Relaxed surfaces of Ni2Te4TlCs3 (Cmcm)

Miller indices refer to the conventional cell with roughly a = 8.3 Å, b = 10.7 Å, c = 15.4 Å. A slab's termination, or an adsorbate's site, needn't be the most stable one. Unless it was free, the lattice is the bulk crystal's, which may come from another functional.

A (110) slab (12 Cs, 8 Ni, 16 Te and 4 Tl atoms), relaxed in r2SCAN with the first 16 atoms held:
40
Lattice="6.8511 0 0 0 15.4955 0 0 0 27.0867" pbc="T T F"
Te 1.006 1.939 11.511
Te 1.006 5.809 11.511
Te 1.046 9.687 11.479
Te 1.046 13.556 11.479
Tl 4.697 3.874 11.919
Cs 4.326 0.11 12.214
Cs 4.326 7.638 12.214
Cs 4.318 11.622 12.221
Cs 0.993 3.874 14.866
Cs 0.985 7.858 14.873
Cs 0.985 15.386 14.873
Tl 0.614 11.622 15.167
Te 4.265 1.939 15.608
Te 4.265 5.809 15.608
Te 4.305 9.687 15.576
Te 4.305 13.556 15.576
Tl 1.418 11.622 7.968
Cs 2.586 8 8.152
Cs 2.586 15.243 8.152
Cs 2.548 3.874 8.417
Te 5.835 1.916 8.893
Te 5.835 5.832 8.893
Te 5.904 9.676 8.859
Te 5.904 13.567 8.859
Ni 0.038 -0.002 10.184
Ni 0.038 7.749 10.184
Ni 0.053 11.622 10.21
Ni 6.726 3.874 10.278
Ni 5.436 11.622 16.809
Ni 5.273 0.002 16.903
Ni 5.258 3.874 16.877
Ni 5.273 7.746 16.903
Te 6.258 1.928 18.228
Te 6.258 5.82 18.228
Te 6.327 9.663 18.194
Te 6.327 13.58 18.194
Cs 2.762 11.622 18.67
Cs 2.724 0.252 18.935
Cs 2.724 7.495 18.935
Tl 3.893 3.874 19.119

A (100) slab (18 Cs, 12 Ni, 24 Te and 6 Tl atoms), relaxed in r2SCAN with the first 20 atoms held:
60
Lattice="10.7229 0 0 0 15.4955 0 0 0 28.2057" pbc="T T F"
Te 5.336 1.939 12.455
Te 5.336 5.809 12.455
Te 5.387 9.687 12.455
Te 5.387 13.556 12.455
Ni 5.361 0 14.103
Cs 2.135 0.11 14.103
Tl 2.608 3.874 14.103
Ni 5.239 3.874 14.103
Cs 8.599 3.874 14.103
Cs 2.135 7.638 14.103
Ni 5.361 7.748 14.103
Cs 8.588 7.858 14.103
Cs 2.124 11.622 14.103
Ni 5.484 11.622 14.103
Tl 8.115 11.622 14.103
Cs 8.588 15.386 14.103
Te 5.336 1.939 15.75
Te 5.336 5.809 15.75
Te 5.387 9.687 15.75
Te 5.387 13.556 15.75
Te 0.175 1.912 8.282
Te 0.175 5.836 8.282
Te 10.548 9.659 8.282
Te 10.548 13.584 8.282
Tl 8.499 3.874 8.655
Tl 2.224 11.622 8.655
Cs 7.634 0.346 9.892
Cs 3.293 3.874 9.866
Cs 7.634 7.402 9.892
Cs 3.089 8.094 9.892
Cs 7.43 11.622 9.866
Cs 3.089 15.15 9.892
Ni 0 0 9.958
Ni 0.103 3.874 9.96
Ni 0 7.748 9.958
Ni 10.62 11.622 9.96
Te 0.105 1.955 11.583
Te 0.105 5.792 11.583
Te 10.617 9.703 11.583
Te 10.617 13.54 11.583
Te 0.105 1.955 16.622
Te 0.105 5.792 16.622
Te 10.617 9.703 16.622
Te 10.617 13.54 16.622
Ni 0 0 18.248
Ni 0.103 3.874 18.246
Ni 0 7.748 18.248
Ni 10.62 11.622 18.246
Cs 7.634 0.346 18.314
Cs 3.293 3.874 18.34
Cs 7.634 7.402 18.314
Cs 3.089 8.094 18.314
Cs 7.43 11.622 18.34
Cs 3.089 15.15 18.314
Tl 8.499 3.874 19.551
Tl 2.224 11.622 19.551
Te 0.175 1.912 19.924
Te 0.175 5.836 19.924
Te 10.548 9.659 19.924
Te 10.548 13.584 19.924

A (111) slab (12 Cs, 8 Ni, 16 Te and 4 Tl atoms), relaxed in r2SCAN with the first 17 atoms held:
40
Lattice="6.8511 0 0 1.5402 16.8724 0 0 0 27.9152" pbc="T T F"
Ni 3.176 15.986 11.59
Cs 7.407 11.503 11.928
Te 4.126 13.675 12.063
Te 0.494 4.926 12.79
Cs 4.074 6.997 12.874
Ni 1.54 2.641 13.192
Cs 7.398 15.159 13.51
Te 2.586 0.357 13.594
Te 7.345 8.48 14.321
Cs 4.065 10.653 14.456
Ni 1.445 6.169 14.795
Cs 5.867 1.948 15.08
Te 2.546 3.906 15.158
Te 7.386 12.054 15.826
Tl 3.695 13.993 16.216
Tl 6.237 5.521 16.299
Ni 1.54 9.757 16.258
Cs 5.752 12.667 8.012
Te 2.275 10.889 8.299
Cs 7.155 4.567 8.752
Te 3.637 6.328 8.991
Ni 3.267 8.74 8.988
Te 2.182 14.675 9.58
Tl 5.07 16.294 9.86
Ni 3.157 12.418 10.151
Tl 1.061 8.042 10.314
Te 4.146 10.19 10.71
Te 0.637 1.402 11.14
Cs 4.088 3.201 11.326
Te 2.484 7.459 16.755
Te 7.233 15.488 17.157
Cs 2.608 0.764 17.552
Ni 1.574 13.352 17.684
Cs 5.843 9.022 18.085
Te 2.578 11.076 18.222
Ni 6.441 0.107 18.898
Te 6.001 2.511 18.87
Cs 2.599 4.419 19.03
Te 2.279 14.9 19.604
Cs 5.659 13.229 19.818

A (101) slab (18 Cs, 12 Ni, 24 Te and 6 Tl atoms), relaxed in r2SCAN with the first 20 atoms held:
60
Lattice="10.7229 0 0 0 17.6885 0 0 0 26.7396" pbc="T T F"
Te 5.336 7.94 11.927
Te 0.026 16.784 11.927
Tl 2.608 5.451 12.437
Ni 5.239 5.451 12.437
Cs 8.599 5.451 12.437
Ni 0.122 14.295 12.437
Tl 2.753 14.295 12.437
Cs 7.486 14.295 12.437
Te 5.336 2.961 12.947
Te 0.026 11.805 12.947
Te 10.697 2.493 13.797
Te 5.387 11.338 13.797
Ni 0 0 14.305
Cs 2.135 8.748 14.252
Ni 5.361 8.844 14.305
Cs 3.226 17.592 14.252
Cs 7.497 0.096 14.358
Cs 8.588 8.941 14.358
Te 5.336 6.351 14.813
Te 0.026 15.195 14.813
Te 5.347 0.824 8.381
Te 0.014 9.669 8.381
Cs 3.046 6.962 8.532
Cs 2.315 15.806 8.532
Tl 7.859 6.688 8.648
Tl 8.226 15.532 8.648
Te 10.451 4.911 8.927
Te 5.634 13.756 8.927
Ni 10.455 7.343 9.146
Ni 5.63 16.187 9.146
Cs 8.556 1.804 10.132
Te 5.428 4.491 10.066
Cs 7.529 10.649 10.132
Te 10.657 13.336 10.066
Cs 2.135 2.173 10.434
Cs 3.226 11.017 10.434
Ni 5.362 2.028 10.648
Ni 0 10.873 10.648
Te 0.051 8.455 11.254
Te 5.31 17.299 11.254
Te 0.253 5.747 15.337
Te 5.108 14.592 15.337
Ni 0.03 3.399 16.092
Ni 5.332 12.244 16.092
Cs 3.387 3.422 16.324
Cs 1.974 12.266 16.324
Tl 8.153 3.2 16.639
Tl 7.931 12.045 16.639
Te 10.704 0.934 16.693
Te 5.381 9.778 16.693
Ni 10.722 6.98 17.39
Ni 5.363 15.824 17.39
Te 5.551 0.536 17.662
Te 10.533 9.38 17.662
Cs 7.543 6.974 18.035
Cs 8.541 15.818 18.035
Te 0.043 4.681 18.323
Te 5.318 13.525 18.323
Cs 2.954 7.505 18.514
Cs 2.407 16.349 18.514

A (101) slab (18 Cs, 12 Ni, 24 Te and 6 Tl atoms), relaxed in r2SCAN with the first 26 atoms held:
60
Lattice="10.7229 0 0 0 17.6885 0 0 0 28.6058" pbc="T T F"
Cs 8.588 1.961 12.382
Ni 5.361 2.057 12.435
Cs 7.497 10.805 12.382
Ni 0 10.901 12.435
Cs 2.135 2.153 12.488
Cs 3.226 10.998 12.488
Te 10.697 8.408 12.943
Te 5.387 17.252 12.943
Te 5.336 7.94 13.793
Te 0.026 16.784 13.793
Tl 2.608 5.451 14.303
Ni 5.239 5.451 14.303
Cs 8.599 5.451 14.303
Ni 0.122 14.295 14.303
Tl 2.753 14.295 14.303
Cs 7.486 14.295 14.303
Te 5.336 2.961 14.813
Te 0.026 11.805 14.813
Te 10.697 2.493 15.663
Te 5.387 11.338 15.663
Cs 2.135 8.748 16.118
Cs 3.226 17.592 16.118
Ni 0 0 16.171
Cs 7.497 0.096 16.224
Ni 5.361 8.844 16.171
Cs 8.588 8.941 16.224
Cs 3.227 3.332 8.359
Te 0.243 6.223 8.419
Cs 7.778 3.825 8.716
Te 0.094 1.518 9.188
Ni 0.211 3.926 9.364
Tl 8.449 7.805 9.814
Te 5.583 0.977 10.095
Te 0.097 9.972 10.064
Cs 2.253 16.062 10.304
Cs 3.416 7.412 10.46
Tl 8.463 15.747 10.65
Ni 0.173 7.487 10.678
Ni 5.785 16.294 10.777
Te 5.636 13.879 10.882
Te 0.288 5.138 11.442
Te 5.389 4.528 11.882
Te 0.035 13.386 11.919
Te 5.389 6.373 16.724
Te 0.035 15.203 16.686
Te 0.288 5.763 17.163
Te 5.636 14.71 17.724
Ni 5.785 12.295 17.829
Ni 0.173 3.414 17.928
Tl 8.463 12.843 17.956
Cs 3.416 3.489 18.146
Cs 2.253 12.528 18.301
Te 0.097 0.93 18.541
Te 5.583 9.924 18.511
Tl 8.449 3.097 18.792
Ni 0.211 6.975 19.242
Te 0.094 9.383 19.418
Cs 7.778 7.077 19.89
Te 0.243 4.678 20.186
Cs 3.227 7.569 20.246

A (001) slab (12 Cs, 8 Ni, 16 Te and 4 Tl atoms), relaxed in r2SCAN with the first 14 atoms held:
40
Lattice="6.8511 0 0 3.0804 13.3515 0 0 0 31.8755" pbc="T T F"
Te 5.846 1.305 14.003
Te 2.586 5.402 14.003
Te 7.386 7.981 14.003
Te 4.126 12.078 14.003
Ni 0.096 0.076 15.938
Tl 2.154 1.714 15.938
Cs 5.858 4.66 15.938
Ni 1.636 6.752 15.938
Tl 3.695 8.39 15.938
Cs 7.398 11.336 15.938
Te 5.846 1.305 17.873
Te 2.586 5.402 17.873
Te 7.386 7.981 17.873
Te 4.126 12.078 17.873
Cs 2.57 1.137 7.677
Tl 7.145 4.745 8.373
Te 3.991 4.13 9.211
Te 6.045 1.123 9.911
Ni 2.248 5.617 10.002
Te 7.622 7.556 9.986
Te 3.97 12.18 10.12
Cs 4.206 8.467 11.621
Cs 7.455 11.152 11.622
Ni 6.839 0.042 12.137
Cs 2.615 2.021 12.059
Ni 8.386 6.676 12.132
Cs 5.987 4.607 12.172
Ni 6.845 0 19.744
Ni 8.379 6.718 19.739
Cs 7.528 11.283 19.704
Cs 4.155 8.697 19.817
Cs 2.666 1.791 20.255
Cs 5.914 4.476 20.254
Te 2.43 5.504 21.756
Te 6.082 0.881 21.89
Ni 3.789 12.293 21.874
Te 7.585 7.799 21.965
Te 5.531 10.806 22.664
Tl 8.685 11.42 23.503
Cs 4.11 7.813 24.198

A (110) slab (18 Cs, 12 Ni, 24 Te and 6 Tl atoms), relaxed in r2SCAN with the first 20 atoms held:
60
Lattice="6.8511 0 0 0 15.4955 0 0 0 33.7625" pbc="T T F"
Cs 0.993 3.874 14.866
Cs 0.985 7.858 14.873
Cs 0.985 15.386 14.873
Tl 0.614 11.622 15.167
Te 4.265 1.939 15.608
Te 4.265 5.809 15.608
Te 4.305 9.687 15.576
Te 4.305 13.556 15.576
Ni 5.406 11.622 16.805
Ni 5.311 0 16.881
Ni 5.311 7.748 16.881
Ni 5.215 3.874 16.957
Te 6.316 1.939 18.187
Te 6.316 5.809 18.187
Te 6.357 9.687 18.155
Te 6.357 13.556 18.155
Tl 3.156 3.874 18.595
Cs 2.786 0.11 18.89
Cs 2.786 7.638 18.89
Cs 2.777 11.622 18.897
Tl 1.398 11.622 8.016
Cs 2.552 8.001 8.145
Cs 2.552 15.243 8.145
Cs 2.573 3.874 8.482
Te 5.826 1.906 8.868
Te 5.826 5.842 8.868
Te 5.87 9.685 8.881
Te 5.87 13.558 8.881
Ni 0.004 7.752 10.193
Ni 0.013 11.622 10.248
Ni 0.004 15.492 10.193
Ni 6.688 3.874 10.252
Te 0.957 1.944 11.51
Te 0.957 5.804 11.51
Te 0.992 9.679 11.521
Te 0.992 13.565 11.521
Tl 4.804 3.874 12.068
Cs 4.303 0.114 12.201
Cs 4.303 7.634 12.201
Cs 4.209 11.622 12.186
Cs 6.413 3.874 21.576
Cs 6.319 7.862 21.562
Cs 6.319 15.382 21.562
Tl 5.818 11.622 21.694
Te 2.779 1.931 22.242
Te 2.779 5.817 22.242
Te 2.814 9.692 22.253
Te 2.814 13.551 22.253
Ni 3.758 3.874 23.515
Ni 3.934 11.622 23.511
Ni 3.767 0.004 23.57
Ni 3.767 7.744 23.57
Te 4.751 1.937 24.882
Te 4.751 5.81 24.882
Te 4.796 9.653 24.894
Te 4.796 13.59 24.894
Cs 1.198 11.622 25.281
Cs 1.218 0.253 25.618
Cs 1.218 7.495 25.618
Tl 2.373 3.874 25.747
